Relaxed point defects in ErVO4 (I41/a)

Each is one defect in a periodic cell, named by the atoms that it adds and removes. Nearby atoms may have rearranged, and its site needn't be the most stable one. Unless it was free, the lattice is the bulk crystal's, which may come from another functional.

One interstitial Mg atom (Er10MgO40V10), relaxed in r2SCAN:
61
Lattice="7.484 2.4947 -5.5294 -2.4947 7.484 -5.5294 7.484 2.4947 5.5294" pbc="T T T"
O 4.202 7.527 -7.804
O 5.771 9.971 -7.788
V 4.98 8.75 -6.867
Er 7.54 6.261 -6.835
O 8.733 9.349 -6.179
O 1.275 7.965 -6.016
O 6.218 7.93 -5.945
O 1.287 5.449 -5.09
O 3.708 7.032 -5.09
O 6.267 5.469 -4.99
O -1.282 7.005 -4.986
O 8.773 7.046 -4.897
O 11.189 10.412 -4.902
Mg 9.98 8.729 -4.798
Er 2.469 3.685 -4.192
V 0.03 6.217 -4.176
V 4.961 6.256 -4.175
Er 2.512 8.792 -4.195
Er 7.479 3.742 -4.123
Er 7.258 8.691 -4.061
V 10.03 6.131 -4.011
V 9.932 11.33 -4.026
O 10.815 7.641 -3.355
O 9.144 9.83 -3.357
O 5.738 2.666 -3.215
O 9.217 4.819 -3.213
O -0.691 4.996 -3.174
O 4.097 5.077 -3.239
O 0.887 7.404 -3.241
O 5.681 7.478 -3.175
O 3.307 2.392 -2.386
O 1.735 4.739 -2.354
O 11.652 5.096 -2.388
O 3.254 7.732 -2.359
O 6.698 4.994 -2.258
O 8.276 7.437 -2.279
O 13.26 7.583 -2.202
O 6.697 9.876 -2.203
V 2.493 6.237 -1.824
V 2.484 1.221 -1.388
Er 10.04 3.661 -1.384
Er 4.927 3.819 -1.383
V 12.477 6.265 -1.386
Er 9.981 8.732 -1.393
V 7.49 6.219 -1.341
Er 4.936 8.706 -1.308
O 3.739 5.618 -0.655
O 1.241 2.017 -0.479
O 6.21 2.074 -0.47
O 8.754 5.413 -0.473
O 13.717 5.459 -0.476
O 11.195 7.003 -0.48
O 6.26 7.041 -0.414
O 3.748 3.013 0.439
O 11.214 4.475 0.439
O 8.791 2.966 0.466
O 6.173 4.522 0.468
V 7.482 3.742 1.32
Er 5.214 6.282 1.471
O 6.758 2.519 2.274
O 8.204 4.968 2.271

One interstitial Mg atom (Er10MgO40V10, charge +1, atomic moments summing to 0.9 μB), loosely relaxed in r2SCAN:
61
Lattice="7.484 2.4947 -5.5294 -2.4947 7.484 -5.5294 7.484 2.4947 5.5294" pbc="T T T"
O 4.196 7.499 -7.819
O 5.762 9.961 -7.798
Er 7.522 6.233 -6.86
V 4.972 8.726 -6.884
O 8.71 9.34 -6.127
O 1.272 7.946 -6.001
O 6.211 7.914 -5.965
O 3.712 9.523 -6.003
O 1.278 5.434 -5.082
O 3.718 7 -5.08
O 6.258 5.446 -4.999
O -1.265 6.986 -4.996
O 8.791 7.001 -4.91
O 11.173 10.417 -4.915
Mg 9.98 8.709 -4.797
Er 2.456 3.673 -4.174
V 0.031 6.204 -4.163
V 4.963 6.227 -4.163
Er 2.533 8.76 -4.174
Er 7.484 3.721 -4.124
Er 7.257 8.688 -4.091
V 10.026 6.126 -4.023
V 9.938 11.291 -4.027
O 10.799 7.599 -3.334
O 9.165 9.82 -3.337
O 5.729 2.613 -3.218
O 9.238 4.829 -3.217
O -0.71 4.98 -3.188
O 4.112 5.045 -3.22
O 0.875 7.393 -3.223
O 5.702 7.453 -3.188
O 3.304 2.369 -2.367
O 11.664 5.073 -2.37
O 1.723 4.717 -2.347
O 6.714 4.964 -2.269
O 8.282 7.425 -2.289
O 3.268 7.714 -2.348
O 13.248 7.54 -2.222
O 6.714 9.879 -2.224
V 2.498 6.215 -1.817
V 2.488 1.199 -1.374
Er 10.039 3.618 -1.37
Er 4.935 3.818 -1.372
V 7.502 6.2 -1.356
V 12.48 6.243 -1.374
Er 9.982 8.708 -1.371
Er 4.956 8.691 -1.332
O 3.765 5.58 -0.597
O 1.243 1.999 -0.475
O 8.761 5.402 -0.478
O 13.721 5.438 -0.476
O 11.203 6.977 -0.467
O 6.265 7.012 -0.433
O 3.726 2.984 0.46
O 8.794 2.957 0.469
O 6.176 4.487 0.471
O 11.245 4.456 0.463
V 7.485 3.722 1.329
Er 5.219 6.243 1.439
O 6.77 2.488 2.273
O 8.198 4.958 2.273

One interstitial Mg atom (Er28MgO112V28, charge +2), relaxed in r2SCAN:
169
Lattice="0 -4.9893 -11.0588 -2.4947 12.4734 -5.5294 12.4734 -2.4947 5.5294" pbc="T T T"
V 0.031 6.271 -15.2
O -0.664 5.009 -14.223
O 1.796 4.944 -13.315
O -1.75 7.512 -13.32
Er 0.002 -1.256 -12.431
Er 0.047 3.753 -12.386
V 2.515 6.226 -12.41
O 3.769 0.482 -11.527
O 1.231 1.98 -11.532
O -1.217 5.481 -11.518
O 3.803 5.471 -11.524
O 1.22 6.973 -11.53
O 1.213 -0.519 -10.562
O -1.201 2.992 -10.552
O 3.793 2.996 -10.576
O 1.233 4.493 -10.555
O 6.235 4.465 -10.583
O -1.243 7.972 -10.564
O 3.793 -1.98 -10.542
O 8.681 2.908 -10.468
Mg 7.489 1.239 -10.263
Er 4.984 -3.76 -9.664
Er 0.009 -3.729 -9.664
V 2.471 -1.288 -9.664
Er -0.01 1.237 -9.66
V 2.505 3.741 -9.664
Er 0.001 6.243 -9.663
Er 4.978 6.245 -9.666
V 7.518 -1.338 -9.584
Er 4.718 1.197 -9.589
Er 10.262 1.29 -9.583
V 7.456 3.818 -9.592
O 8.317 0.112 -8.874
O 6.664 2.368 -8.876
O 3.251 -4.937 -8.764
O 1.747 -2.558 -8.765
O 1.774 2.442 -8.787
O 3.252 5.002 -8.751
O 1.745 7.456 -8.757
O -1.731 10.012 -8.78
O 6.727 -2.593 -8.74
O 3.173 -0.026 -8.694
O 8.244 5.076 -8.749
O 9.186 -2.45 -7.877
O 5.791 4.927 -7.883
O 5.75 -4.99 -7.805
O 4.248 -2.534 -7.786
O 0.717 0.03 -7.795
O 5.764 -0.017 -7.816
O 10.761 0.061 -7.758
O 4.207 2.439 -7.775
O -0.742 2.484 -7.812
O 9.216 2.499 -7.816
O 0.747 5.017 -7.807
O 4.251 7.429 -7.803
O -0.771 7.465 -7.816
O 0.754 10.003 -7.801
V 9.988 -6.247 -6.901
Er 7.494 -3.778 -6.881
Er 2.495 -3.748 -6.882
V 4.994 -1.266 -6.88
V -0.012 -1.246 -6.889
V 9.989 -1.243 -6.913
Er 2.451 1.235 -6.854
Er 7.491 1.225 -6.895
V 4.986 3.727 -6.915
V 9.983 3.747 -6.883
V -0.009 3.755 -6.898
Er 2.493 6.24 -6.906
Er 7.478 6.267 -6.897
V 0.003 8.728 -6.917
V 4.983 8.73 -6.916
O 11.241 -7.03 -5.98
O 8.714 -5.519 -5.989
O 1.279 -1.994 -6.005
O 6.275 -2.018 -5.995
O 11.24 -2.01 -6.01
O 3.73 -0.496 -5.982
O 8.7 -0.512 -6.027
O 1.265 3 -5.996
O 6.271 2.956 -6.045
O 3.736 4.5 -6.016
O 8.698 4.5 -6.001
O 1.262 7.982 -6.004
O 6.253 7.996 -5.996
O -1.263 9.489 -5.991
O 3.703 9.469 -6.018
O 8.711 -3.007 -5.059
O 8.721 1.971 -5.069
O 6.24 5.45 -5.111
O 8.713 7.025 -5.09
O 6.262 -4.506 -5.04
O 11.255 -4.502 -5.043
O 3.711 -3.003 -5.034
O 1.275 0.495 -5.025
O 6.276 0.483 -5.047
O 3.704 1.993 -5.036
O 1.281 5.489 -5.043
O -1.304 6.974 -5.045
O 3.728 6.988 -5.037
O 1.29 10.491 -5.033
O -1.297 11.951 -5.013
V 4.983 1.222 -4.155
Er 7.475 3.687 -4.199
V -0.001 6.227 -4.154
V 4.993 6.198 -4.169
V 9.968 6.271 -4.165
Er 7.483 8.793 -4.19
V 4.99 -3.749 -4.138
V 9.98 -3.749 -4.142
Er 2.501 -1.252 -4.138
Er 7.489 -1.259 -4.141
V -0.001 1.268 -4.144
V 9.992 1.25 -4.14
Er 2.493 3.732 -4.143
Er 2.505 8.731 -4.143
O 10.713 -2.461 -3.252
O 9.233 -0.022 -3.251
O 4.219 4.948 -3.259
O 0.72 7.524 -3.262
O 4.27 9.913 -3.258
O 9.224 -5.019 -3.237
O 5.74 -2.477 -3.239
O 4.242 -0.037 -3.229
O 0.746 2.532 -3.229
O 5.723 2.487 -3.248
O 10.71 2.553 -3.244
O -0.75 4.971 -3.233
O 9.141 5.049 -3.233
O 5.821 7.414 -3.228
O 6.667 4.86 -2.432
O 8.288 7.617 -2.421
O 11.723 -4.999 -2.284
O 8.228 -2.47 -2.283
O 1.746 -0.041 -2.261
O 6.743 -0.025 -2.265
O 3.241 2.527 -2.261
O 8.228 2.529 -2.293
O 1.742 4.961 -2.278
O 3.251 7.495 -2.291
O 6.73 9.957 -2.283
V 7.476 6.237 -1.772
Er 5.001 -1.249 -1.38
Er 9.97 -1.228 -1.392
V 2.496 1.241 -1.373
V 7.478 1.262 -1.378
Er 4.979 3.717 -1.391
Er 9.97 3.755 -1.413
V 2.496 6.227 -1.386
Er 4.989 8.717 -1.412
Er 9.99 8.742 -1.384
O 8.651 5.564 -0.658
O 6.308 6.901 -0.646
O 11.183 -2.964 -0.48
O 3.763 0.499 -0.459
O 8.762 0.537 -0.48
O 1.228 1.986 -0.46
O 6.22 2.035 -0.45
O 11.185 2.017 -0.477
O 8.746 -1.953 0.465
O 6.209 -0.497 0.493
O 11.192 -0.484 0.483
O 8.734 3.007 0.479
O 6.297 4.561 0.595
V 7.481 -1.24 1.397
Er 9.993 1.232 1.387
O 11.728 -2.48 2.303
O 8.24 0.032 2.296
O 10.719 0.038 3.271
